Relaxed surfaces of Pd3AuGa4 (R3)

Miller indices refer to the conventional cell with roughly a = 7.1 Å, c = 8.7 Å. A slab's termination, or an adsorbate's site, needn't be the most stable one. Unless it was free, the lattice is the bulk crystal's, which may come from another functional.

A (3-1-21) slab (4 Au, 16 Ga and 12 Pd atoms), relaxed in RPBE with the first 16 atoms held:
32
Lattice="5.0632 0 0 -0.0367 11.3325 0 0 0 21.7923" pbc="T T F"
Pd 4.943 2.77 9.429
Ga 3.943 8.268 9.402
Pd 3.813 5.651 9.611
Ga 4.859 0.054 9.7
Ga 2.303 1.86 9.908
Pd 1.314 7.451 9.965
Ga 1.3 4.824 10.128
Au 2.391 10.343 10.092
Ga 3.955 3.738 11.664
Pd 4.918 9.573 11.691
Pd 3.825 1.121 11.873
Ga 4.834 6.857 11.962
Pd 1.326 2.922 12.227
Ga 2.279 8.663 12.17
Ga 1.313 0.294 12.39
Au 2.403 5.814 12.354
Ga 3.861 1.394 7.234
Pd 4.974 7.297 7.298
Ga 0.032 4.692 7.433
Ga 2.41 6.648 7.437
Ga 1.293 9.475 7.39
Pd 3.808 10.189 7.518
Pd 1.327 0.694 7.775
Au 2.494 3.641 7.8
Pd 5.018 4.986 13.879
Pd 3.775 7.888 14.073
Ga 3.925 10.46 14.237
Pd 1.337 9.738 14.321
Ga 4.992 2.261 14.462
Ga 2.551 4.073 14.471
Au 2.499 1.305 14.595
Ga 1.218 7.189 14.654

A (3-1-21) slab (4 Au, 16 Ga and 12 Pd atoms), relaxed in RPBE with the first 16 atoms held:
32
Lattice="5.0632 0 0 -0.0367 11.3325 0 0 0 21.7923" pbc="T T F"
Ga 3.861 1.394 5.984
Pd 4.974 7.297 6.048
Ga 1.293 9.475 6.14
Ga 0.032 4.692 6.183
Ga 2.41 6.648 6.187
Pd 3.808 10.189 6.268
Pd 1.327 0.694 6.525
Au 2.494 3.641 6.55
Pd 4.943 2.77 8.179
Ga 3.943 8.268 8.152
Ga 4.859 0.054 8.45
Pd 3.813 5.651 8.361
Ga 2.303 1.86 8.658
Pd 1.314 7.451 8.715
Au 2.391 10.343 8.842
Ga 1.3 4.824 8.878
Ga 3.949 3.698 10.427
Pd 4.909 9.576 10.366
Pd 3.829 1.1 10.591
Ga 4.842 6.808 10.671
Ga 2.308 8.668 10.843
Pd 1.341 2.923 10.877
Au 2.405 5.785 11.132
Ga 1.25 0.319 11.192
Pd 5.005 4.957 12.62
Pd 3.782 7.892 12.764
Ga 3.917 10.453 12.933
Pd 1.336 9.72 13.013
Ga 5.018 2.286 13.213
Ga 2.524 4.061 13.241
Au 2.526 1.313 13.327
Ga 1.215 7.184 13.347

A (3-1-21) slab (4 Au, 16 Ga and 12 Pd atoms), relaxed in RPBE with the first 16 atoms held:
32
Lattice="5.0632 0 0 -0.0367 11.3325 0 0 0 21.7923" pbc="T T F"
Au 2.499 1.305 5.948
Ga 1.218 7.189 5.888
Ga 4.992 2.261 6.081
Ga 2.551 4.073 6.071
Pd 1.337 9.738 6.222
Ga 3.925 10.46 6.305
Pd 3.775 7.888 6.47
Pd 5.018 4.986 6.663
Ga 1.313 0.294 8.152
Au 2.403 5.814 8.188
Pd 1.326 2.922 8.315
Ga 2.279 8.663 8.372
Ga 4.834 6.857 8.58
Pd 3.825 1.121 8.669
Ga 3.955 3.738 8.878
Pd 4.918 9.573 8.851
Ga 1.331 4.851 10.425
Au 2.328 10.32 10.415
Pd 1.352 7.457 10.53
Ga 2.331 1.916 10.623
Ga 4.858 0.019 10.789
Pd 3.848 5.66 10.857
Pd 4.963 2.785 11.117
Ga 3.946 8.288 11.081
Pd 1.326 0.687 12.716
Au 2.52 3.678 12.743
Pd 3.791 10.185 12.976
Ga 0.04 4.708 13.097
Ga 2.424 6.667 13.076
Ga 1.277 9.479 13.122
Pd 4.975 7.304 13.185
Ga 3.856 1.386 13.252

A (3-1-21) slab with CO added as an adsorbate (8 Au, 1 C, 32 Ga, 1 O and 24 Pd atoms), relaxed in RPBE with the first 32 atoms held:
66
Lattice="10.1263 0 0 -0.0367 11.3325 0 0 0 21.7923" pbc="T T F"
Au 2.499 1.305 5.948
Au 7.563 1.305 5.948
Ga 1.218 7.189 5.888
Ga 6.281 7.189 5.888
Ga 4.992 2.261 6.081
Ga 10.055 2.261 6.081
Ga 2.551 4.073 6.071
Ga 7.614 4.073 6.071
Pd 1.337 9.738 6.222
Pd 6.4 9.738 6.222
Ga 3.925 10.46 6.305
Ga 8.989 10.46 6.305
Pd 3.775 7.888 6.47
Pd 8.838 7.888 6.47
Pd 5.018 4.986 6.663
Pd 10.081 4.986 6.663
Ga 1.313 0.294 8.152
Ga 6.376 0.294 8.152
Au 2.403 5.814 8.188
Au 7.466 5.814 8.188
Pd 1.326 2.922 8.315
Pd 6.39 2.922 8.315
Ga 2.279 8.663 8.372
Ga 7.342 8.663 8.372
Ga 4.834 6.857 8.58
Ga 9.897 6.857 8.58
Pd 3.825 1.121 8.669
Pd 8.888 1.121 8.669
Ga 3.955 3.738 8.878
Ga 9.018 3.738 8.878
Pd 4.918 9.573 8.851
Pd 9.982 9.573 8.851
Ga 1.346 4.84 10.418
Ga 6.401 4.848 10.416
Au 2.333 10.317 10.407
Au 7.407 10.328 10.389
Pd 1.345 7.451 10.512
Ga 2.34 1.913 10.629
Ga 7.41 1.921 10.623
Pd 6.352 7.465 10.63
Ga 4.854 0.032 10.781
Ga 9.934 0.03 10.787
Pd 8.916 5.646 10.847
Pd 3.867 5.684 10.933
Pd 4.966 2.774 11.072
Pd 10.043 2.788 11.114
Ga 3.926 8.292 11.138
Ga 9.003 8.277 11.071
Pd 1.332 0.681 12.72
Pd 6.389 0.688 12.704
Au 7.591 3.648 12.752
Au 2.505 3.666 12.775
Ga 2.342 6.55 12.978
Ga 7.509 6.645 13.049
Ga 6.354 9.46 12.957
Pd 3.798 10.211 12.963
Pd 8.87 10.178 12.958
Ga 5.113 4.593 13.087
Ga 0 4.672 13.116
Ga 1.285 9.465 13.125
Pd 10.034 7.291 13.174
Ga 3.865 1.401 13.272
Ga 8.926 1.372 13.267
Pd 4.96 7.268 13.39
C 4.63 7.326 15.308
O 4.481 7.385 16.451

A (3-1-21) slab with CO added as an adsorbate (8 Au, 1 C, 32 Ga, 1 O and 24 Pd atoms), relaxed in RPBE with the first 32 atoms held:
66
Lattice="10.1263 0 0 -0.0367 11.3325 0 0 0 21.7923" pbc="T T F"
Au 2.499 1.305 5.948
Au 7.563 1.305 5.948
Ga 1.218 7.189 5.888
Ga 6.281 7.189 5.888
Ga 4.992 2.261 6.081
Ga 10.055 2.261 6.081
Ga 2.551 4.073 6.071
Ga 7.614 4.073 6.071
Pd 1.337 9.738 6.222
Pd 6.4 9.738 6.222
Ga 3.925 10.46 6.305
Ga 8.989 10.46 6.305
Pd 3.775 7.888 6.47
Pd 8.838 7.888 6.47
Pd 5.018 4.986 6.663
Pd 10.081 4.986 6.663
Ga 1.313 0.294 8.152
Ga 6.376 0.294 8.152
Au 2.403 5.814 8.188
Au 7.466 5.814 8.188
Pd 1.326 2.922 8.315
Pd 6.39 2.922 8.315
Ga 2.279 8.663 8.372
Ga 7.342 8.663 8.372
Ga 4.834 6.857 8.58
Ga 9.897 6.857 8.58
Pd 3.825 1.121 8.669
Pd 8.888 1.121 8.669
Ga 3.955 3.738 8.878
Ga 9.018 3.738 8.878
Pd 4.918 9.573 8.851
Pd 9.982 9.573 8.851
Ga 1.308 4.836 10.406
Ga 6.39 4.85 10.422
Au 7.433 10.346 10.363
Pd 1.337 7.45 10.549
Au 2.354 10.309 10.46
Ga 2.338 1.9 10.617
Ga 7.382 1.924 10.62
Pd 6.371 7.466 10.584
Ga 4.848 0.014 10.791
Ga 9.947 0.031 10.784
Pd 8.891 5.65 10.863
Pd 3.837 5.65 10.882
Ga 3.899 8.249 11.02
Pd 10.031 2.763 11.101
Ga 8.982 8.265 11.089
Pd 4.957 2.803 11.153
Pd 6.385 0.645 12.691
Pd 1.342 0.658 12.727
Au 2.487 3.604 12.74
Au 7.554 3.65 12.747
Ga 6.472 9.41 12.857
Ga 2.309 6.421 13.029
Pd 8.897 10.209 12.967
Ga 10.098 4.63 13.103
Ga 5.103 4.758 13.12
Ga 7.449 6.647 13.145
Ga 1.231 9.43 13.104
Pd 3.759 10.056 13.147
Pd 10.004 7.257 13.184
Ga 3.872 1.315 13.252
Ga 8.92 1.397 13.28
Pd 4.86 7.391 13.27
C 4.016 8.685 14.711
O 3.918 8.701 15.877
